Relaxed structures: Amm2 BaTiO3(010) on I-42d CuAlS2(101)

4 cells of BaTiO3(010) on 3 of CuAlS2(101), with [201] along [1-3-1]; the film is strained by +3.0% and −0.3% in the plane and +0.2% along its normal. The learned potential PET-MAD placed the film on the substrate, for up to three pairs of terminations. DFT then relaxed up to 6 Å on each side of the interface, with the rest of the substrate held and the rest of the film rigid, and the same atoms of each slab alone.

The interface (24 Al, 28 Ba, 24 Cu, 84 O, 48 S and 28 Ti atoms), relaxed in r2SCAN+rVV10:
236
Lattice="7.9158 5.8518 0 -7.9158 5.8518 0 0 0 51.84" pbc="T T F"
S -1.652 3.98 6.691
S 3.625 3.98 6.691
S 0.986 9.832 6.691
Cu -0.097 2.683 7.3
Cu -2.736 8.535 7.3
Cu 2.542 8.535 7.3
Cu -5.603 5.254 7.929
Cu -0.326 5.254 7.929
Cu 4.951 5.254 7.929
S 1.429 1.525 8.229
S -1.209 7.377 8.229
S 4.068 7.377 8.229
Al -2.554 3.387 8.633
Al 2.724 3.387 8.633
Al 0.085 9.239 8.633
S -3.888 5.112 9.347
S 1.389 5.112 9.347
S 6.666 5.112 9.347
Al -0.009 1.062 9.928
Al -2.648 6.914 9.928
Al 2.629 6.914 9.928
S -1.331 2.801 10.486
S -3.969 8.653 10.486
S 1.308 8.653 10.486
Cu -5.279 4.571 11.09
Cu -0.001 4.571 11.09
Cu 5.276 4.571 11.09
S -6.631 6.326 11.684
S -1.354 6.326 11.684
S 3.923 6.326 11.684
Cu -2.639 2.234 12.273
Cu 2.639 2.234 12.273
Cu 0 8.086 12.273
S -3.958 4.01 12.893
S 1.319 4.01 12.893
S -1.319 9.862 12.893
Al -2.639 5.755 13.451
Al 2.639 5.755 13.451
Al 0 11.607 13.451
S -1.285 1.663 14.04
S -3.923 7.515 14.04
S 1.354 7.515 14.04
Al 0 3.424 14.628
Al -2.639 9.276 14.628
Al 2.639 9.276 14.628
S -6.597 5.169 15.186
S -1.319 5.169 15.186
S 3.958 5.169 15.186
Cu -5.277 6.945 15.806
Cu 0 6.945 15.806
Cu 5.277 6.945 15.806
S 1.285 2.853 16.395
S -1.354 8.705 16.395
S 3.923 8.705 16.395
Cu -2.639 4.614 16.984
Cu 2.639 4.614 16.984
Cu 0 10.466 16.984
S -3.958 6.39 17.603
S 1.319 6.39 17.603
S 6.597 6.39 17.603
Al 0 2.283 18.161
Al -2.639 8.134 18.161
Al 2.639 8.134 18.161
S -1.285 4.043 18.75
S 3.993 4.043 18.75
S 1.354 9.895 18.75
Al -5.275 5.804 19.344
Al -0.01 5.808 19.341
Al 5.28 5.808 19.325
S 1.307 1.687 19.919
S -1.294 7.578 19.9
S 3.962 7.551 19.892
Cu 2.618 3.471 20.496
Cu -2.557 3.407 20.589
Cu 0.066 9.322 20.566
S 6.635 5.282 21.037
S -3.927 5.212 21.057
S 1.213 5.172 21.119
Cu 2.544 6.968 21.58
Cu -2.637 7.003 21.674
Cu 0.045 1.172 21.805
S 4.002 2.968 22.246
S 1.418 8.818 22.372
S -1.401 2.814 22.511
Al 5.3 4.744 22.75
Al -0.086 4.634 22.904
Al -5.204 4.79 22.858
S 3.822 6.315 23.357
S -6.386 6.53 23.519
S -1.294 6.452 23.455
Al -0.053 8.247 23.997
Al -3.024 2.292 24.084
Al 2.844 2.439 24.091
S -1.235 10.104 24.41
S -3.782 4.372 24.588
S 1.25 4.085 24.655
O -3.977 7.983 25.464
O 0.501 7.793 25.618
O 4.697 7.597 25.76
O 0.297 1.481 25.977
Ba -1.618 5.986 26.666
Ba 2.382 6.117 26.709
Ba -5.588 5.921 26.772
Ba 6.304 5.962 26.939
Ti 0.335 2.857 26.984
Ti -3.591 2.968 27.111
O -1.511 3.332 27.051
Ti -3.725 8.788 27.113
O 2.454 8.979 27.097
O 2.352 3.206 27.222
Ti 0.274 8.8 27.174
O -1.59 8.899 27.153
O -3.531 4.647 28.305
O 4.329 4.637 28.294
O 0.399 4.785 28.314
O -3.615 7.426 28.272
O 0.412 10.486 28.262
O 0.418 7.523 28.406
O 4.396 7.539 28.41
O 0.366 1.695 28.544
Ti -3.607 5.845 29.743
Ti 0.324 5.868 29.734
Ba -1.582 3.046 29.814
Ba 2.311 3.032 29.844
Ti -7.575 5.921 29.752
Ti 4.269 5.866 29.763
O -5.52 6.026 29.76
O 6.346 6.009 29.775
O -1.599 6.085 29.775
O 2.408 6.075 29.777
Ba 2.354 8.901 29.843
Ba -1.63 8.89 29.862
O -3.569 4.604 31.126
O 0.381 4.601 31.13
O 4.334 4.611 31.131
O 0.39 10.463 31.122
O -3.585 7.548 31.236
O 0.381 1.648 31.282
O 4.348 7.529 31.253
O 0.381 7.552 31.255
Ti -3.581 2.917 32.628
Ti 0.377 2.917 32.628
O -1.602 3.124 32.627
O 2.355 3.124 32.627
Ba -5.56 5.937 32.627
Ba -1.602 5.937 32.627
Ba 2.356 5.937 32.627
Ba 6.314 5.937 32.627
Ti -3.581 8.769 32.628
Ti 0.377 8.769 32.628
O -1.602 8.976 32.627
O 2.356 8.976 32.627
O 0.377 1.678 34.01
O -3.581 7.53 34.01
O 0.377 7.53 34.01
O 4.335 7.53 34.01
O -3.581 4.604 34.086
O 0.377 4.604 34.086
O 4.335 4.604 34.086
O 0.377 10.455 34.086
Ba -1.602 3.011 35.469
Ba 2.356 3.011 35.469
Ti -7.539 5.843 35.469
Ti -3.581 5.843 35.469
Ti 0.377 5.843 35.469
Ti 4.335 5.843 35.469
O -5.56 6.05 35.468
O -1.602 6.05 35.468
O 2.356 6.05 35.468
O 6.313 6.05 35.468
Ba -1.602 8.863 35.469
Ba 2.356 8.863 35.469
O 0.377 1.678 36.927
O -3.581 4.604 36.851
O 0.377 4.604 36.851
O 4.335 4.604 36.851
O -3.581 7.529 36.927
O 0.377 7.529 36.927
O 4.335 7.529 36.927
O 0.377 10.456 36.851
Ti -3.581 2.917 38.31
Ti 0.377 2.917 38.31
O -1.602 3.124 38.309
O 2.355 3.124 38.309
Ba -5.56 5.937 38.31
Ba -1.602 5.937 38.31
Ba 2.356 5.937 38.31
Ba 6.314 5.937 38.31
Ti -3.581 8.769 38.31
Ti 0.377 8.769 38.31
O -1.602 8.976 38.309
O 2.356 8.976 38.309
O 0.377 1.678 39.693
O -3.581 7.53 39.693
O 0.377 7.53 39.693
O 4.335 7.53 39.693
O -3.581 4.604 39.768
O 0.377 4.604 39.768
O 4.335 4.604 39.768
O 0.377 10.455 39.768
Ba -1.6 3.018 41.123
Ba 2.358 3.018 41.123
Ba -1.6 8.87 41.123
Ba 2.358 8.87 41.123
Ti -7.534 5.83 41.172
Ti -3.577 5.83 41.172
Ti 0.381 5.83 41.172
Ti 4.339 5.83 41.172
O -5.563 6.033 41.169
O -1.605 6.033 41.169
O 2.353 6.033 41.169
O 6.311 6.033 41.169
O 0.377 1.654 42.502
O -3.581 7.506 42.502
O 0.377 7.506 42.502
O 4.335 7.506 42.502
O -3.583 4.657 42.596
O 0.374 4.657 42.596
O 4.332 4.657 42.596
O 0.374 10.509 42.596
Ti -3.575 2.736 43.95
Ti 0.383 2.736 43.95
Ti -3.575 8.588 43.95
Ti 0.383 8.588 43.95
O -1.606 3.186 44.027
O 2.352 3.186 44.027
Ba -5.559 5.916 44.047
Ba -1.601 5.916 44.047
Ba 2.357 5.916 44.047
Ba 6.315 5.916 44.047
O -1.606 9.037 44.027
O 2.352 9.037 44.027
O 0.376 1.48 45.137
O -3.582 7.331 45.137
O 0.376 7.331 45.137
O 4.334 7.331 45.137

The strained slab of Amm2 BaTiO3(010) alone (28 Ba, 84 O and 28 Ti atoms), relaxed in r2SCAN+rVV10:
140
Lattice="7.9158 5.8518 0 -7.9158 5.8518 0 0 0 33.6" pbc="T T F"
O 0.381 1.484 7.138
O -3.577 7.335 7.137
O 0.381 7.337 7.137
O 4.338 7.338 7.137
Ba -5.558 5.906 8.214
Ba -1.6 5.905 8.214
Ba 2.357 5.906 8.214
Ba 6.315 5.906 8.213
Ti -3.578 2.73 8.337
Ti 0.38 2.729 8.336
O -1.596 3.162 8.271
O 2.361 3.162 8.27
Ti -3.578 8.58 8.336
Ti 0.38 8.581 8.337
O -1.597 9.014 8.271
O 2.361 9.014 8.272
O -3.575 4.644 9.652
O 0.383 4.644 9.653
O 4.34 4.644 9.653
O 0.382 10.496 9.652
O 0.385 1.634 9.778
O -3.573 7.486 9.778
O 0.384 7.486 9.778
O 4.343 7.486 9.778
Ba -1.601 2.998 11.146
Ba 2.357 2.998 11.145
Ti -7.556 5.808 11.088
Ti -3.598 5.808 11.088
Ti 0.36 5.808 11.088
Ti 4.318 5.808 11.088
O -5.545 6.013 11.093
O -1.587 6.013 11.093
O 2.371 6.014 11.093
O 6.329 6.014 11.093
Ba -1.602 8.849 11.145
Ba 2.356 8.849 11.146
O -3.575 4.564 12.47
O 0.383 4.564 12.47
O 4.341 4.564 12.471
O 0.383 10.416 12.47
O 0.382 1.653 12.594
O -3.576 7.504 12.594
O 0.382 7.505 12.594
O 4.34 7.505 12.594
Ti -3.577 2.89 13.959
Ti 0.381 2.89 13.959
O -1.599 3.097 13.959
O 2.359 3.097 13.959
Ba -5.556 5.909 13.959
Ba -1.598 5.909 13.959
Ba 2.36 5.909 13.959
Ba 6.317 5.909 13.959
Ti -3.577 8.741 13.959
Ti 0.381 8.741 13.959
O -1.599 8.949 13.959
O 2.359 8.949 13.959
O 0.38 1.651 15.342
O -3.578 7.502 15.342
O 0.38 7.502 15.342
O 4.338 7.502 15.342
O -3.578 4.576 15.418
O 0.38 4.576 15.418
O 4.338 4.576 15.418
O 0.38 10.428 15.418
Ba -1.598 2.983 16.8
Ba 2.36 2.983 16.8
Ti -7.535 5.816 16.8
Ti -3.577 5.815 16.8
Ti 0.381 5.816 16.8
Ti 4.339 5.816 16.8
O -5.557 6.023 16.8
O -1.599 6.023 16.8
O 2.359 6.023 16.8
O 6.317 6.023 16.8
Ba -1.598 8.835 16.8
Ba 2.36 8.835 16.8
O -3.578 4.576 18.183
O 0.38 4.576 18.183
O 4.338 4.576 18.183
O 0.38 10.428 18.183
O 0.38 1.65 18.259
O -3.578 7.502 18.259
O 0.38 7.502 18.259
O 4.338 7.502 18.259
Ti -3.577 2.89 19.641
Ti 0.381 2.89 19.641
O -1.599 3.097 19.641
O 2.359 3.097 19.641
Ba -5.556 5.909 19.641
Ba -1.598 5.909 19.641
Ba 2.36 5.909 19.641
Ba 6.317 5.909 19.641
Ti -3.577 8.741 19.641
Ti 0.381 8.741 19.641
O -1.599 8.949 19.641
O 2.359 8.949 19.641
O 0.38 1.651 21.024
O -3.578 7.502 21.024
O 0.38 7.502 21.024
O 4.338 7.502 21.024
O -3.578 4.576 21.1
O 0.38 4.576 21.1
O 4.338 4.576 21.1
O 0.38 10.428 21.1
Ba -1.597 2.991 22.455
Ba 2.361 2.991 22.455
Ti -7.531 5.803 22.504
Ti -3.573 5.803 22.504
Ti 0.385 5.803 22.504
Ti 4.343 5.803 22.504
O -5.559 6.006 22.5
O -1.601 6.006 22.5
O 2.357 6.006 22.5
O 6.315 6.006 22.5
Ba -1.597 8.843 22.455
Ba 2.361 8.843 22.455
O 0.381 1.627 23.834
O -3.577 7.479 23.834
O 0.381 7.479 23.834
O 4.339 7.479 23.834
O -3.58 4.63 23.928
O 0.378 4.63 23.928
O 4.336 4.63 23.928
O 0.378 10.482 23.928
Ti -3.571 2.709 25.282
Ti 0.387 2.709 25.282
Ti -3.571 8.561 25.282
Ti 0.386 8.561 25.282
O -1.602 3.158 25.359
O 2.356 3.158 25.359
Ba -5.555 5.889 25.379
Ba -1.597 5.889 25.379
Ba 2.361 5.889 25.379
Ba 6.319 5.889 25.379
O -1.602 9.01 25.359
O 2.356 9.01 25.359
O 0.38 1.452 26.469
O -3.578 7.304 26.469
O 0.38 7.304 26.469
O 4.338 7.304 26.469

The interface (24 Al, 28 Ba, 24 Cu, 84 O, 48 S and 28 Ti atoms), relaxed in r2SCAN+rVV10:
236
Lattice="7.9158 5.8518 0 -7.9158 5.8518 0 0 0 51.84" pbc="T T F"
S 1.328 1.626 6.649
S -1.311 7.478 6.649
S 3.966 7.478 6.649
S -3.97 5.178 7.581
S 1.307 5.178 7.581
S 6.584 5.178 7.581
Al -3.052 3.203 7.807
Al 2.225 3.203 7.807
Al -0.414 9.055 7.807
Al 0.011 0.973 8.287
Al -2.628 6.825 8.287
Al 2.65 6.825 8.287
S -1.227 2.791 8.99
S -3.866 8.643 8.99
S 1.412 8.643 8.99
Cu -5.121 4.574 9.449
Cu 0.156 4.574 9.449
Cu 5.434 4.574 9.449
S -6.626 6.269 10.103
S -1.349 6.269 10.103
S 3.929 6.269 10.103
Cu -2.68 2.208 10.653
Cu 2.597 2.208 10.653
Cu -0.042 8.059 10.653
S -3.945 4.004 11.329
S 1.332 4.004 11.329
S -1.307 9.855 11.329
Al -2.639 5.755 11.877
Al 2.639 5.755 11.877
Al 0 11.607 11.877
S -1.285 1.663 12.466
S -3.923 7.515 12.466
S 1.354 7.515 12.466
Al 0 3.424 13.055
Al -2.639 9.276 13.055
Al 2.639 9.276 13.055
S -6.597 5.169 13.613
S -1.319 5.169 13.613
S 3.958 5.169 13.613
Cu -5.277 6.945 14.232
Cu 0 6.945 14.232
Cu 5.277 6.945 14.232
S 1.285 2.853 14.821
S -1.354 8.705 14.821
S 3.923 8.705 14.821
Cu -2.639 4.614 15.41
Cu 2.639 4.614 15.41
Cu 0 10.466 15.41
S -3.958 6.39 16.03
S 1.319 6.39 16.03
S 6.597 6.39 16.03
Al 0 2.283 16.587
Al -2.639 8.134 16.587
Al 2.639 8.134 16.587
S -1.285 4.043 17.176
S 3.993 4.043 17.176
S 1.354 9.895 17.176
Al -5.277 5.803 17.765
Al 0 5.803 17.765
Al 5.277 5.803 17.765
S 1.319 1.696 18.323
S -1.319 7.548 18.323
S 3.958 7.548 18.323
Cu -2.639 3.472 18.943
Cu 2.639 3.472 18.943
Cu 0 9.324 18.943
S -3.985 5.237 19.535
S 1.297 5.25 19.512
S 6.605 5.262 19.506
Cu 0.015 1.172 20.153
Cu -2.534 6.931 20.201
Cu 2.665 6.99 20.164
S -1.331 2.942 20.726
S -3.865 8.757 20.658
S 1.284 8.729 20.751
Al -5.307 4.635 21.266
Al 5.342 4.643 21.261
Al -0.004 4.677 21.264
S 4.092 6.433 21.881
S -6.492 6.462 21.873
S -1.297 6.361 22.07
Al 2.811 2.316 22.445
Al -2.602 2.383 22.511
Al 0.05 8.139 22.581
S 1.462 4.093 22.849
S -4.042 4.059 23.029
S -1.212 9.998 22.994
Cu 2.347 6.127 23.199
Cu -0.263 0.327 23.296
Cu -2.693 5.723 23.857
S -3.962 7.609 24.25
S -1.428 1.931 24.338
S 1.187 7.577 24.434
Cu -2.822 9.438 24.439
Cu 0.107 3.471 24.531
Cu 2.248 9.584 24.49
O 1.062 4.579 25.814
O -2.611 4.875 25.751
O 1.24 10.7 25.762
O 5.104 4.829 25.889
Ba 3.131 6.34 26.808
Ba -4.756 6.309 26.935
Ba -0.754 6.375 26.857
Ti -2.737 3.659 27.044
Ba 7.103 6.284 26.962
O 3.229 9.129 26.957
O -0.765 9.145 27.07
Ti 1.141 9.456 27.059
O -0.825 3.247 27.241
O 3.156 3.313 27.211
Ti 1.154 3.554 27.249
Ti -2.853 9.441 27.199
O 1.19 1.772 28.373
O 5.096 7.603 28.377
O -2.753 7.652 28.356
O 1.226 7.661 28.366
O -2.797 4.814 28.458
O 1.171 4.842 28.514
O 5.153 4.782 28.549
O 1.204 10.625 28.455
O -4.742 6.277 29.836
O -0.791 6.292 29.824
O 7.139 6.268 29.835
Ti -6.752 6.455 29.839
Ti -2.779 6.471 29.807
Ti 1.179 6.487 29.806
Ti 5.103 6.472 29.812
Ba 3.169 9.289 29.847
Ba -0.835 3.448 29.913
Ba 3.153 3.442 29.941
O 3.157 6.262 29.855
Ba -0.782 9.286 29.892
O 1.182 1.864 31.199
O -2.774 7.721 31.188
O 1.184 7.731 31.198
O 5.138 7.724 31.201
O -2.775 4.79 31.322
O 1.174 4.782 31.333
O 5.141 4.782 31.338
O 1.187 10.644 31.317
O -0.799 3.345 32.695
O 3.159 3.345 32.695
Ti -2.777 3.552 32.695
Ti 1.181 3.552 32.695
Ba -4.756 6.384 32.695
Ba -0.798 6.384 32.695
Ba 3.159 6.384 32.695
Ba 7.117 6.384 32.695
O -0.799 9.196 32.695
O 3.159 9.196 32.695
Ti -2.777 9.404 32.695
Ti 1.181 9.404 32.695
O -2.778 4.791 34.078
O 1.18 4.791 34.078
O 5.138 4.791 34.078
O 1.18 10.643 34.078
O 1.18 1.865 34.154
O -2.778 7.717 34.154
O 1.18 7.717 34.154
O 5.138 7.717 34.154
Ba -0.799 3.458 35.536
Ba 3.159 3.458 35.536
O -4.757 6.27 35.536
O -0.799 6.27 35.536
O 3.159 6.271 35.536
O 7.117 6.271 35.536
Ti -6.735 6.478 35.536
Ti -2.777 6.478 35.536
Ti 1.181 6.478 35.536
Ti 5.139 6.478 35.536
Ba -0.799 9.31 35.536
Ba 3.159 9.31 35.536
O 1.18 1.865 36.919
O -2.778 7.717 36.919
O 1.18 7.717 36.919
O 5.138 7.717 36.919
O -2.778 4.791 36.995
O 1.18 4.791 36.995
O 5.138 4.791 36.995
O 1.18 10.643 36.995
O -0.799 3.345 38.377
O 3.159 3.345 38.377
Ti -2.777 3.552 38.377
Ti 1.181 3.552 38.377
Ba -4.756 6.384 38.377
Ba -0.798 6.384 38.377
Ba 3.159 6.384 38.377
Ba 7.117 6.384 38.377
O -0.799 9.196 38.377
O 3.159 9.196 38.377
Ti -2.777 9.404 38.377
Ti 1.181 9.404 38.377
O 1.18 1.865 39.836
O -2.778 4.791 39.76
O 1.18 4.791 39.76
O 5.138 4.791 39.76
O -2.778 7.717 39.836
O 1.18 7.717 39.836
O 5.138 7.717 39.836
O 1.18 10.643 39.76
Ba -0.797 3.45 41.191
Ba 3.161 3.45 41.191
O -4.759 6.287 41.236
O -0.801 6.287 41.236
O 3.157 6.287 41.236
O 7.115 6.287 41.236
Ti -6.731 6.491 41.24
Ti -2.773 6.491 41.24
Ti 1.185 6.491 41.24
Ti 5.143 6.491 41.24
Ba -0.797 9.302 41.191
Ba 3.161 9.302 41.191
O -2.777 4.814 42.57
O 1.181 4.814 42.57
O 5.139 4.814 42.57
O 1.181 10.666 42.57
O 1.178 1.811 42.663
O -2.78 7.663 42.663
O 1.178 7.663 42.663
O 5.136 7.663 42.663
Ti -2.772 3.732 44.017
Ti 1.186 3.732 44.017
Ti -2.772 9.584 44.017
Ti 1.186 9.584 44.017
O -0.802 3.283 44.095
O 3.156 3.283 44.095
Ba -4.755 6.404 44.114
Ba -0.797 6.404 44.114
Ba 3.161 6.404 44.114
Ba 7.119 6.404 44.114
O -0.802 9.135 44.095
O 3.156 9.135 44.095
O -6.736 4.989 45.205
O -2.778 4.989 45.205
O 1.18 4.989 45.205
O 5.138 4.989 45.205
